Relaxed structures from a DFT study of interstitial H in amorphous In-Ga-Zn oxide (In:Ga:Zn = 3:2:1)

They can include metastable forms and reference structures, such as a clean host or a free molecule. Learned potentials proposed many of the starting structures, and made any amorphous part.

A periodic cell (Ga24HIn36O102Zn12, charge +1), relaxed in HSE06:
175
Lattice="13.0886 0 0 0 13.0886 0 0 0 13.0886" pbc="T T T"
O 8.293 9.935 0.045
O 2.833 0.67 0.08
O 5.152 2.951 0.128
O 2.992 10.81 0.238
O 10.598 0.452 0.428
O 3.713 5.365 0.375
Ga 7.591 8.259 0.368
In 12.574 7.339 0.54
O 3.208 8.121 0.593
O 0.1 1.229 0.777
O 10.798 8.422 0.927
In 7.051 11.497 1.048
O 11.609 5.353 1.071
O 8.015 4.733 1.183
O 0.472 9.175 1.199
O 5.431 10.272 1.167
Ga 1.821 1.552 1.331
Zn 4.653 6.866 1.345
Ga 8.351 2.863 1.38
O 5.597 0.092 1.459
O 10.155 3.067 1.51
Zn 11.6 1.903 1.646
In 3.657 12.276 1.554
In 4.219 3.846 1.743
O 11.257 11.162 1.674
O 2.14 3.295 1.845
In 0.669 4.737 1.771
Zn 9.972 12.516 2.035
O 7.815 7.578 2.111
Zn 2.107 8.363 2.194
O 5.473 5.437 2.407
H 12.021 12.798 2.444
Ga 7.238 5.823 2.515
O 0.753 6.681 2.482
O 8.315 11.868 2.599
O 2.57 0.617 2.72
In 9.808 8.118 2.754
In 12.655 10.128 2.83
In 10.578 4.512 2.872
O 11.704 0.413 3.046
Zn 6.01 1.276 3.037
O 7.687 2.262 2.956
O 12.487 3.575 3.03
Zn 4.969 9.635 2.966
O 4.042 7.946 3.15
O 3.775 11.157 3.343
O 4.644 2.697 3.542
O 10.165 6.3 3.632
O 1.23 9.077 3.81
O 0.602 11.706 3.806
O 11.148 9.231 3.909
O 6.337 10.428 4.16
Ga 13.078 0.218 4.309
O 7.404 5.294 4.271
Ga 7.745 12.027 4.364
O 6.122 13.009 4.41
In 0.764 7.059 4.53
In 3.081 1.553 4.557
O 9.787 3.563 4.646
O 0.935 1.74 4.731
Ga 0.142 3.428 4.693
O 8.99 0.377 4.763
Ga 8.478 2.207 4.753
Ga 4.017 7.217 4.842
O 8.758 8.273 4.798
In 2.228 10.7 4.775
In 5.749 4.103 4.888
O 1.187 4.91 4.873
O 4.026 5.331 4.887
Ga 4.905 11.69 4.968
In 8.9 6.215 5.364
O 6.794 2.423 5.539
In 6.973 9.03 5.497
O 3.3 12.759 5.46
O 5.585 7.469 5.743
In 10.225 9.576 5.703
O 8.514 10.946 5.736
O 2.438 7.484 5.759
O 4.059 10.205 5.817
O 12.285 0.119 5.977
Ga 2.7 4.671 5.961
O 12.285 3.24 6.247
O 12.787 7.487 6.21
O 2.977 2.869 6.251
In 10.212 0.064 6.413
Ga 10.504 3.652 6.518
Zn 5.99 1.005 6.601
O 10.412 5.497 6.559
O 1.051 10.467 6.558
O 9.442 2.152 6.713
O 11.109 11.085 6.773
O 5.975 12.132 6.866
O 5.81 4.612 7.013
O 7.859 6.809 7.14
Ga 6.08 6.423 7.219
Ga 12.857 11.646 7.164
In 0.116 1.636 7.266
Ga 11.485 6.808 7.335
In 1.26 8.54 7.281
O 10.337 8.302 7.449
Zn 3.018 12.549 7.4
O 6.775 9.456 7.522
Zn 5.003 10.308 7.5
O 2.422 5.26 7.666
In 7.771 11.382 7.778
O 1.114 12.905 7.809
O 4.205 0.973 7.863
O 9.15 12.931 8.181
O 11.589 1.121 8.443
O 6.643 1.716 8.434
Ga 6.141 3.56 8.534
Zn 0.69 4.825 8.503
In 3.032 2.537 8.601
In 8.273 8.225 8.629
In 8.722 1.999 8.7
O 0.965 2.931 8.659
O 12.255 5.924 8.719
O 10.419 3.673 8.797
O 5.368 6.947 8.804
O 2.724 8.462 8.784
O 12.884 8.617 8.827
O 3.904 11.281 8.767
In 11.136 9.679 9.01
O 9.108 10.185 9.015
In 3.341 6.439 9.059
O 12.265 11.481 9.056
O 7.812 3.949 9.191
In 5.326 13.074 9.327
O 4.57 3.715 9.485
O 6.813 11.737 9.621
Ga 9.319 4.864 9.676
O 9.393 6.698 9.714
In 10.652 12.703 9.74
Ga 3.192 9.94 9.864
O 2.377 0.87 10.017
In 0.871 12.547 9.963
In 11.601 2.436 10.08
O 1.489 5.757 10.233
In 13.006 7.169 10.279
O 9.711 1.406 10.486
O 7.428 8.671 10.532
O 1.756 10.793 10.612
In 5.798 7.445 10.916
O 12.434 0.58 10.975
O 3.993 6.341 11.012
In 7.982 10.722 10.998
O 4.907 0.939 11.111
O 10.748 9.056 11.072
O 4.364 9.264 11.132
Ga 9.924 7.451 11.336
O 9.843 11.708 11.42
O 2.764 3.233 11.528
Zn 1.118 4.17 11.485
O 6.482 5.393 11.534
Ga 3.163 1.43 11.553
O 12.327 3.64 11.556
O 9.534 4.57 11.607
In 4.622 4.338 11.676
O 11.54 6.555 11.73
O 0.855 8.099 11.919
Zn 9.086 0.562 12.201
In 2.449 6.693 12.333
Ga 11.224 4.824 12.424
O 12.619 11.36 12.412
O 7.357 12.48 12.357
Ga 8.007 5.242 12.472
In 1.196 10.132 12.532
O 8.647 7.009 12.571
Ga 12.255 0.037 12.742
In 6.095 1.141 12.764
O 7.947 2.02 12.945
In 10.744 10.295 12.875
O 0.838 5.545 12.974
Ga 4.325 9.481 12.98
O 5.829 7.908 13.059

A periodic cell (Ga24HIn36O102Zn12, charge -1), relaxed in r2SCAN:
175
Lattice="13.0886 0 0 0 13.0886 0 0 0 13.0886" pbc="T T T"
O 8.244 9.917 0.001
O 2.787 0.649 0.09
O 5.173 2.946 0.15
O 2.959 10.755 0.265
O 3.729 5.348 0.403
Ga 7.583 8.244 0.382
O 10.604 0.312 0.508
In 12.578 7.281 0.497
O 3.225 8.09 0.594
O 10.695 8.202 0.656
O 0.045 1.334 0.829
O 11.618 5.305 1.057
O 0.393 9.096 1.139
In 7.101 11.515 1.055
O 8.053 4.777 1.168
O 5.451 10.292 1.151
Ga 1.767 1.517 1.374
Ga 8.317 2.88 1.39
Zn 4.673 6.847 1.385
O 5.562 0.101 1.47
O 10.123 3.034 1.53
In 3.633 12.244 1.56
Zn 11.511 1.789 1.836
In 4.202 3.817 1.768
In 0.652 4.703 1.809
O 2.133 3.259 1.885
O 10.655 10.522 1.904
O 7.845 7.639 2.123
Zn 2.083 8.419 2.094
H 0.383 11.789 2.13
Zn 10.229 12.388 2.222
O 5.516 5.381 2.442
O 0.758 6.693 2.439
Ga 7.281 5.88 2.504
O 8.344 12.098 2.538
In 9.97 8.374 2.648
In 12.725 10.322 2.743
O 2.485 0.536 2.758
In 10.545 4.565 2.826
Zn 5.976 1.304 3.009
O 7.516 2.505 2.977
Zn 5.096 9.671 2.973
O 12.431 3.572 3.059
O 4.206 7.968 3.102
O 11.473 0.437 3.212
O 3.879 11.162 3.364
O 10.198 6.428 3.508
O 4.573 2.666 3.56
O 1.339 9.194 3.685
O 11.56 9.032 3.981
O 6.547 10.495 4.144
Ga 12.88 0.244 4.283
O 7.414 5.428 4.284
Ga 7.818 12.13 4.306
In 0.634 7.226 4.439
O 6.15 13.077 4.402
In 3.013 1.502 4.593
O 8.873 0.599 4.677
Ga 8.396 2.386 4.737
Ga 0.091 3.437 4.719
O 9.722 3.727 4.661
O 8.884 8.447 4.732
O 0.506 11.702 4.716
O 0.859 1.719 4.778
In 5.725 4.178 4.79
O 1.127 4.939 4.804
O 3.963 5.341 4.8
Ga 4.009 7.221 4.768
In 2.404 10.605 4.827
Ga 5.022 11.726 5.004
In 9.017 6.31 5.271
In 6.976 8.937 5.421
O 3.378 12.708 5.492
O 6.731 2.526 5.571
O 2.42 7.569 5.603
O 5.559 7.444 5.721
In 10.434 9.591 5.663
O 8.908 11.274 5.718
O 4.322 10.124 5.757
Ga 2.627 4.706 5.89
O 12.06 0.212 6.001
O 2.946 2.908 6.249
O 12.836 7.464 6.245
In 10.053 0.162 6.306
O 12.251 3.297 6.294
Zn 5.984 1.043 6.568
Ga 10.472 3.719 6.56
O 10.426 5.559 6.577
Ga 0.057 11.587 6.6
O 9.368 2.254 6.721
O 1.513 10.385 6.765
O 6.045 12.162 6.824
O 11.544 10.765 6.92
O 5.762 4.655 6.962
O 7.879 6.909 7.015
Ga 6.126 6.436 7.189
In 0.023 1.607 7.259
In 1.379 8.402 7.322
Ga 11.529 6.829 7.388
O 10.336 8.284 7.432
O 6.883 9.499 7.42
Zn 2.982 12.44 7.413
O 2.306 5.433 7.545
Zn 5.093 10.309 7.518
In 7.849 11.407 7.723
O 1.059 12.852 7.683
O 4.19 0.92 7.809
O 9.147 13.008 8.164
O 6.6 1.761 8.439
In 3.018 2.483 8.532
Ga 6.107 3.612 8.481
Zn 0.677 4.781 8.461
O 11.603 1.122 8.563
O 0.977 2.906 8.614
In 8.37 8.258 8.583
In 8.705 2.039 8.738
O 12.225 5.832 8.742
O 10.389 3.658 8.826
O 5.429 6.904 8.801
O 12.919 8.492 8.783
O 3.939 11.228 8.758
O 2.802 8.344 8.863
In 11.251 9.714 8.912
O 9.171 10.253 8.974
In 3.418 6.264 9.06
O 7.775 4.017 9.153
In 5.32 13.078 9.306
O 4.486 3.821 9.389
O 12.173 11.445 9.47
O 6.816 11.745 9.548
Ga 9.313 4.889 9.673
O 9.404 6.71 9.721
In 10.582 12.677 9.775
Ga 3.189 9.89 9.869
In 0.786 12.526 9.878
O 2.362 0.799 9.956
In 11.577 2.4 10.168
O 1.525 5.653 10.216
In 13.035 7.09 10.265
O 7.396 8.708 10.427
O 9.662 1.39 10.552
O 1.768 10.794 10.614
In 5.828 7.436 10.904
O 4.025 6.314 11.032
O 10.755 9.05 11.007
In 7.931 10.719 10.966
O 12.506 0.621 11.091
O 4.866 0.977 11.079
O 4.398 9.267 11.141
Ga 9.966 7.46 11.379
Ga 3.09 1.364 11.528
O 2.762 3.183 11.524
Zn 1.12 4.128 11.5
O 6.468 5.334 11.503
O 9.741 11.714 11.483
O 12.338 3.628 11.586
O 9.514 4.526 11.601
In 4.61 4.303 11.692
O 11.549 6.479 11.686
O 0.895 8.066 11.864
Zn 9.095 0.485 12.298
In 2.462 6.669 12.329
O 7.258 12.46 12.313
Ga 11.197 4.777 12.429
Ga 7.991 5.227 12.449
O 8.546 7.01 12.46
In 1.129 10.131 12.514
O 12.515 11.325 12.675
Ga 12.28 0.058 12.826
In 6.064 1.12 12.755
In 10.634 10.237 12.852
O 7.943 1.964 12.986
O 0.864 5.501 12.984
Ga 4.334 9.465 12.988
O 5.819 7.877 13.065

A periodic cell (Ga24HIn36O102Zn12, charge -1), relaxed in HSE06:
175
Lattice="13.0886 0 0 0 13.0886 0 0 0 13.0886" pbc="T T T"
O 2.763 0.653 0.067
O 5.17 2.954 0.125
O 2.941 10.754 0.271
O 3.732 5.357 0.386
Ga 7.553 8.261 0.386
O 10.598 0.29 0.517
In 12.583 7.291 0.464
O 3.217 8.097 0.609
O 10.702 8.19 0.645
O 0.041 1.274 0.909
In 7.082 11.519 1.048
O 11.644 5.351 1.061
O 0.396 9.072 1.144
O 5.438 10.297 1.149
O 8.043 4.786 1.181
Ga 8.341 2.896 1.34
O 5.543 0.097 1.432
Ga 1.778 1.528 1.366
Zn 4.668 6.855 1.383
O 10.148 3.069 1.485
In 3.626 12.248 1.539
In 4.221 3.833 1.744
Zn 11.473 1.762 1.84
O 2.143 3.276 1.845
In 0.679 4.726 1.795
O 10.63 10.497 1.865
O 7.827 7.65 2.121
Zn 2.067 8.4 2.119
H 0.31 11.767 2.193
Zn 10.217 12.354 2.223
O 5.523 5.403 2.421
Ga 7.288 5.883 2.526
O 0.815 6.676 2.486
O 8.324 12.07 2.535
In 9.945 8.366 2.624
O 2.546 0.561 2.728
In 12.69 10.268 2.739
In 10.569 4.598 2.785
O 7.516 2.453 2.894
Zn 5.939 1.297 2.974
Zn 5.066 9.688 2.972
O 12.454 3.65 3.065
O 4.201 7.973 3.131
O 11.427 0.434 3.244
O 3.848 11.175 3.357
O 4.58 2.692 3.537
O 10.078 6.415 3.479
O 1.316 9.179 3.723
O 11.465 9.065 3.968
O 6.529 10.501 4.139
Ga 12.856 0.254 4.292
O 7.416 5.39 4.297
Ga 7.789 12.113 4.297
O 6.13 13.074 4.368
O 9.73 3.615 4.526
In 0.747 7.16 4.482
In 3.028 1.495 4.571
Ga 8.349 2.348 4.612
O 8.834 0.582 4.682
O 0.881 1.713 4.696
Ga 0.155 3.427 4.692
O 0.513 11.738 4.738
In 5.723 4.168 4.823
O 4.004 5.357 4.838
Ga 4.045 7.234 4.801
O 8.835 8.458 4.771
In 2.389 10.622 4.818
O 1.186 4.922 4.854
Ga 5.004 11.742 4.997
In 8.959 6.371 5.287
In 6.944 8.986 5.438
O 6.748 2.517 5.53
O 3.383 12.724 5.497
O 5.602 7.441 5.739
O 2.465 7.571 5.66
In 10.404 9.603 5.672
O 4.321 10.14 5.749
O 8.908 11.276 5.712
Ga 2.69 4.678 5.921
O 12.043 0.239 6.021
O 3.029 2.884 6.214
O 12.26 3.268 6.228
O 12.861 7.454 6.228
In 10.034 0.187 6.28
Ga 10.478 3.692 6.286
O 10.432 5.52 6.462
Zn 6.023 1.044 6.58
Ga 0.061 11.604 6.601
O 9.439 2.273 6.743
O 1.522 10.408 6.753
O 6.081 12.159 6.795
O 11.573 10.735 6.912
O 5.795 4.637 6.991
O 7.893 6.869 7.083
Ga 6.134 6.423 7.219
In 13.055 1.616 7.313
Ga 11.522 6.786 7.315
In 1.354 8.452 7.321
O 10.353 8.251 7.41
O 6.894 9.508 7.429
Zn 2.977 12.47 7.426
Zn 5.101 10.342 7.511
O 2.378 5.385 7.578
In 7.867 11.408 7.72
O 1.042 12.863 7.69
O 4.227 0.915 7.829
O 9.168 13.012 8.137
O 6.666 1.75 8.426
In 3.049 2.478 8.518
O 1.037 2.922 8.52
Ga 6.138 3.587 8.508
Zn 0.698 4.79 8.453
In 8.384 8.254 8.597
O 11.644 1.11 8.673
In 8.775 2.079 8.745
O 12.243 5.853 8.687
O 5.401 6.915 8.803
O 12.944 8.523 8.805
O 3.951 11.246 8.765
O 2.783 8.396 8.851
In 11.266 9.707 8.898
O 9.192 10.236 8.942
O 10.399 3.62 9.041
In 3.382 6.357 9.06
O 7.784 4.011 9.194
In 5.355 0.004 9.316
O 4.532 3.731 9.427
O 12.154 11.444 9.493
O 6.839 11.752 9.539
Ga 9.306 4.879 9.752
O 9.385 6.703 9.754
In 10.545 12.64 9.757
O 2.339 0.822 9.943
Ga 3.179 9.931 9.875
In 0.759 12.55 9.885
O 1.497 5.673 10.209
In 13.015 7.093 10.248
In 11.539 2.348 10.306
O 7.369 8.721 10.409
O 9.645 1.317 10.568
O 1.76 10.829 10.625
In 5.813 7.444 10.901
O 4.002 6.322 11.016
O 10.755 9.036 11
In 7.908 10.712 10.973
O 4.853 0.939 11.088
O 4.369 9.274 11.147
O 12.552 0.614 11.166
Ga 9.965 7.456 11.394
Ga 3.079 1.373 11.511
O 2.755 3.192 11.527
Zn 1.118 4.154 11.509
O 6.447 5.366 11.522
O 9.724 11.674 11.472
O 12.344 3.611 11.67
In 4.598 4.309 11.672
O 9.494 4.558 11.682
O 11.552 6.47 11.672
O 0.89 8.074 11.85
Zn 9.082 0.448 12.305
In 2.469 6.695 12.332
O 7.245 12.454 12.313
Ga 11.195 4.784 12.454
Ga 7.962 5.272 12.477
O 8.529 7.043 12.47
In 1.124 10.126 12.511
In 6.061 1.128 12.74
O 12.51 11.293 12.707
In 10.627 10.222 12.832
Ga 12.291 0.022 12.874
O 7.937 1.952 12.97
O 0.876 5.544 12.99
Ga 4.318 9.47 12.991
O 5.8 7.893 13.052
O 8.21 9.924 13.085

A periodic cell (Ga24HIn36O102Zn12, charge -1), relaxed in r2SCAN:
175
Lattice="13.0886 0 0 0 13.0886 0 0 0 13.0886" pbc="T T T"
O 8.358 9.889 0.057
O 3.038 0.862 0.218
O 5.263 2.964 0.157
O 3.067 10.804 0.197
O 10.755 0.513 0.394
O 3.747 5.336 0.387
Ga 7.598 8.234 0.379
In 12.605 7.345 0.54
O 3.262 8.1 0.618
O 0.137 1.737 0.743
O 10.8 8.348 0.954
O 11.611 5.34 1.052
In 7.163 11.479 1.114
O 7.984 4.706 1.198
O 0.566 9.178 1.214
O 5.553 10.188 1.15
Ga 1.839 1.63 1.39
Ga 8.356 2.827 1.414
Zn 4.663 6.842 1.367
O 5.646 0.045 1.499
O 10.148 3.082 1.5
O 11.377 11.122 1.462
In 3.648 12.288 1.538
Zn 11.595 1.897 1.829
In 4.245 3.812 1.762
In 0.644 4.69 1.77
O 2.194 3.336 2.041
O 7.81 7.565 2.133
Zn 2.134 8.367 2.212
Zn 10.314 12.531 2.154
O 5.456 5.417 2.475
Ga 7.227 5.817 2.521
O 0.759 6.669 2.465
O 8.515 11.896 2.605
O 2.486 0.571 2.744
In 9.814 8.14 2.778
In 12.677 10.171 2.776
In 10.543 4.528 2.868
Zn 4.983 9.607 2.93
O 7.665 2.287 3.006
Zn 6.016 1.255 3.059
O 12.451 3.608 3.071
O 4.03 7.931 3.164
O 11.443 0.619 3.255
O 3.798 11.142 3.313
O 4.631 2.634 3.566
O 10.273 6.336 3.667
O 1.232 9.069 3.841
O 0.596 11.718 3.775
O 11.122 9.358 3.882
O 6.372 10.396 4.097
Ga 12.901 0.19 4.207
O 7.401 5.303 4.278
Ga 7.837 12.039 4.341
O 6.168 12.968 4.395
In 0.715 7.052 4.521
In 3.004 1.508 4.565
Ga 0.082 3.403 4.723
O 9.727 3.651 4.696
O 0.842 1.685 4.778
Ga 8.463 2.238 4.819
O 8.789 8.247 4.799
In 2.222 10.737 4.762
O 8.945 0.404 4.895
In 5.725 4.098 4.852
O 1.109 4.907 4.927
O 3.97 5.295 4.876
Ga 3.983 7.197 4.854
Ga 4.948 11.644 4.952
In 8.944 6.172 5.359
In 6.981 9.001 5.464
O 3.302 12.701 5.465
O 6.739 2.414 5.558
O 5.573 7.431 5.721
In 10.253 9.577 5.726
O 8.519 10.905 5.723
O 2.407 7.396 5.797
O 4.083 10.13 5.761
Ga 2.647 4.638 5.957
O 12.307 13.048 5.98
O 12.736 7.565 6.191
O 2.846 2.815 6.263
O 12.236 3.2 6.282
In 10.275 0.2 6.494
Zn 5.934 0.969 6.569
Ga 10.483 3.685 6.63
O 10.465 5.527 6.572
O 1.131 10.499 6.617
O 9.343 2.225 6.736
O 5.92 12.098 6.828
O 5.752 4.592 6.991
O 11.158 10.947 6.969
O 7.855 6.772 7.116
In 0.164 1.568 7.181
Ga 6.078 6.398 7.199
In 1.265 8.539 7.284
Ga 12.895 11.627 7.27
Ga 11.495 6.848 7.373
Zn 2.966 12.486 7.411
O 10.276 8.275 7.476
O 6.741 9.424 7.496
Zn 4.969 10.251 7.472
O 2.415 5.104 7.71
In 7.737 11.383 7.741
O 4.132 0.948 7.844
O 1.121 12.907 7.91
O 9.108 12.928 8.184
O 11.499 1.105 8.265
O 6.554 1.68 8.412
Ga 6.076 3.53 8.501
Zn 0.654 4.784 8.54
In 2.953 2.514 8.63
In 8.264 8.216 8.611
In 8.627 1.939 8.721
O 0.828 2.871 8.73
O 10.396 3.712 8.729
O 12.259 5.921 8.736
O 5.379 6.896 8.799
O 2.758 8.373 8.76
O 12.844 8.596 8.796
O 3.896 11.225 8.751
In 11.101 9.728 8.972
O 9.037 10.212 8.978
In 3.352 6.336 9.062
O 7.752 3.894 9.181
O 12.301 11.5 9.185
In 5.252 13.051 9.327
O 4.521 3.723 9.473
O 6.777 11.745 9.604
Ga 9.251 4.808 9.678
O 9.3 6.623 9.684
In 10.665 12.751 9.75
In 11.65 2.489 9.921
Ga 3.216 9.848 9.855
O 2.421 0.854 10.071
O 1.497 5.724 10.221
In 0.901 12.517 10.213
In 13.027 7.183 10.291
O 9.689 1.454 10.465
O 7.425 8.657 10.53
O 1.74 10.618 10.536
O 12.332 0.724 10.875
In 5.813 7.413 10.909
O 10.501 9.013 10.935
O 4.009 6.306 11.023
In 7.989 10.722 10.967
O 4.94 0.969 11.119
O 4.418 9.215 11.123
Ga 9.862 7.374 11.286
O 12.318 3.702 11.445
O 9.85 11.73 11.416
O 2.772 3.239 11.547
Zn 1.11 4.144 11.491
O 6.51 5.342 11.492
Ga 3.193 1.439 11.6
O 9.521 4.535 11.597
In 4.648 4.313 11.69
O 11.518 6.565 11.713
O 0.887 8.049 11.95
H 12.355 10.196 12.053
Zn 9.197 0.541 12.24
Ga 11.227 4.815 12.404
In 2.469 6.675 12.356
O 0.694 12.313 12.423
O 7.381 12.428 12.372
Ga 8 5.198 12.488
In 1.124 10.245 12.539
O 8.64 6.96 12.589
Ga 12.44 0.39 12.731
In 6.131 1.091 12.788
In 10.669 10.181 12.817
O 8.001 1.951 12.98
O 0.862 5.488 12.975
Ga 4.361 9.467 12.977
O 5.854 7.823 13.063

A periodic cell (Ga24HIn36O102Zn12, charge -1), relaxed in HSE06:
175
Lattice="13.0886 0 0 0 13.0886 0 0 0 13.0886" pbc="T T T"
O 8.356 9.888 0.047
O 5.23 2.95 0.132
O 2.996 0.844 0.213
O 3.052 10.802 0.231
O 10.741 0.494 0.403
O 3.752 5.339 0.369
Ga 7.601 8.236 0.378
In 12.608 7.35 0.529
O 3.261 8.1 0.61
O 0.124 1.71 0.756
O 10.801 8.328 0.952
O 11.625 5.337 1.052
O 5.56 10.184 1.143
In 7.155 11.481 1.103
O 7.978 4.703 1.188
O 0.554 9.175 1.215
Zn 4.672 6.847 1.347
Ga 1.83 1.642 1.391
Ga 8.361 2.834 1.409
O 5.628 0.046 1.48
O 10.149 3.082 1.526
O 11.353 11.083 1.479
In 3.633 12.305 1.542
In 4.252 3.822 1.743
Zn 11.584 1.877 1.836
In 0.647 4.707 1.776
O 2.196 3.355 1.999
O 7.824 7.557 2.124
Zn 2.133 8.369 2.208
Zn 10.311 12.51 2.164
O 5.466 5.422 2.441
Ga 7.236 5.81 2.522
O 0.766 6.666 2.487
O 8.491 11.899 2.6
O 2.486 0.596 2.748
In 9.825 8.119 2.773
In 12.675 10.165 2.786
In 10.566 4.51 2.889
Zn 4.982 9.629 2.93
Zn 6.01 1.256 3.05
O 7.664 2.283 2.991
O 12.475 3.627 3.092
O 4.04 7.944 3.161
O 11.453 0.6 3.261
O 3.79 11.16 3.311
O 4.631 2.652 3.545
O 10.203 6.306 3.648
O 1.231 9.082 3.833
O 0.578 11.713 3.805
O 11.123 9.329 3.882
O 6.369 10.397 4.114
Ga 12.897 0.191 4.239
O 7.388 5.296 4.282
Ga 7.831 12.038 4.341
O 6.166 12.963 4.381
In 0.756 7.054 4.531
In 3.011 1.517 4.565
Ga 0.103 3.403 4.744
O 9.729 3.62 4.694
O 0.849 1.68 4.808
Ga 8.445 2.238 4.794
O 8.787 8.247 4.804
In 2.222 10.736 4.76
O 8.934 0.411 4.899
In 5.717 4.092 4.865
O 1.135 4.898 4.948
O 3.998 5.321 4.885
Ga 4.002 7.216 4.85
Ga 4.94 11.657 4.945
In 8.918 6.181 5.363
O 6.73 2.411 5.546
In 6.993 9.011 5.464
O 3.313 12.723 5.464
O 5.583 7.455 5.731
In 10.257 9.568 5.721
O 8.539 10.909 5.714
O 2.425 7.452 5.776
O 4.074 10.163 5.762
Ga 2.684 4.64 5.962
O 12.272 13.058 6.006
O 2.953 2.833 6.237
O 12.764 7.54 6.191
O 12.224 3.183 6.279
In 10.259 0.249 6.491
O 10.453 5.522 6.548
Zn 5.938 0.968 6.583
Ga 10.477 3.682 6.616
O 1.145 10.503 6.62
O 9.334 2.233 6.754
O 5.951 12.099 6.825
O 5.779 4.6 6.999
O 11.2 10.883 6.972
O 7.852 6.776 7.126
In 0.136 1.567 7.222
Ga 6.075 6.41 7.204
In 1.261 8.547 7.283
Ga 12.896 11.621 7.273
Ga 11.499 6.83 7.351
Zn 2.96 12.477 7.411
O 10.288 8.258 7.463
O 6.761 9.432 7.484
Zn 4.988 10.269 7.46
O 2.428 5.196 7.676
In 7.758 11.377 7.734
O 4.14 0.915 7.879
O 1.109 12.906 7.907
O 9.128 12.922 8.172
O 11.488 1.135 8.304
O 6.555 1.681 8.413
Ga 6.079 3.532 8.505
Zn 0.691 4.795 8.516
In 2.982 2.471 8.65
In 8.272 8.22 8.607
In 8.614 1.935 8.721
O 0.919 2.888 8.654
O 10.385 3.724 8.744
O 12.281 5.926 8.713
O 5.37 6.902 8.8
O 2.746 8.395 8.761
O 12.858 8.601 8.81
O 3.915 11.219 8.76
In 11.111 9.717 8.956
O 9.052 10.201 8.96
In 3.344 6.377 9.062
O 7.746 3.878 9.204
O 12.289 11.509 9.187
In 5.268 13.024 9.34
O 4.526 3.689 9.475
O 6.811 11.751 9.597
Ga 9.235 4.812 9.683
O 9.286 6.622 9.687
In 10.66 12.744 9.75
Ga 3.214 9.859 9.861
In 11.56 2.486 9.978
O 2.388 0.849 10.096
O 1.497 5.729 10.218
In 0.881 12.513 10.228
In 13.032 7.176 10.282
O 9.657 1.437 10.461
O 7.406 8.666 10.504
O 1.748 10.633 10.556
O 12.307 0.73 10.887
In 5.807 7.42 10.911
O 10.487 9.014 10.923
O 4.001 6.315 11.014
In 8.002 10.709 10.955
O 4.926 0.918 11.131
O 4.408 9.224 11.133
Ga 9.865 7.374 11.278
O 12.311 3.707 11.442
O 9.848 11.718 11.405
O 2.776 3.234 11.541
Zn 1.114 4.153 11.487
O 6.497 5.349 11.499
Ga 3.191 1.434 11.607
O 9.522 4.55 11.604
In 4.637 4.32 11.682
O 11.522 6.57 11.701
O 0.885 8.038 11.949
H 12.345 10.147 12.061
Zn 9.178 0.518 12.249
Ga 11.235 4.831 12.403
In 2.471 6.678 12.356
O 0.639 12.28 12.411
O 7.38 12.426 12.374
Ga 7.994 5.211 12.485
In 1.121 10.236 12.545
O 8.634 6.969 12.572
Ga 12.422 0.383 12.736
In 6.127 1.091 12.783
In 10.67 10.166 12.818
O 7.988 1.942 12.993
O 0.87 5.496 12.982
Ga 4.351 9.478 12.982
O 5.863 7.829 13.052
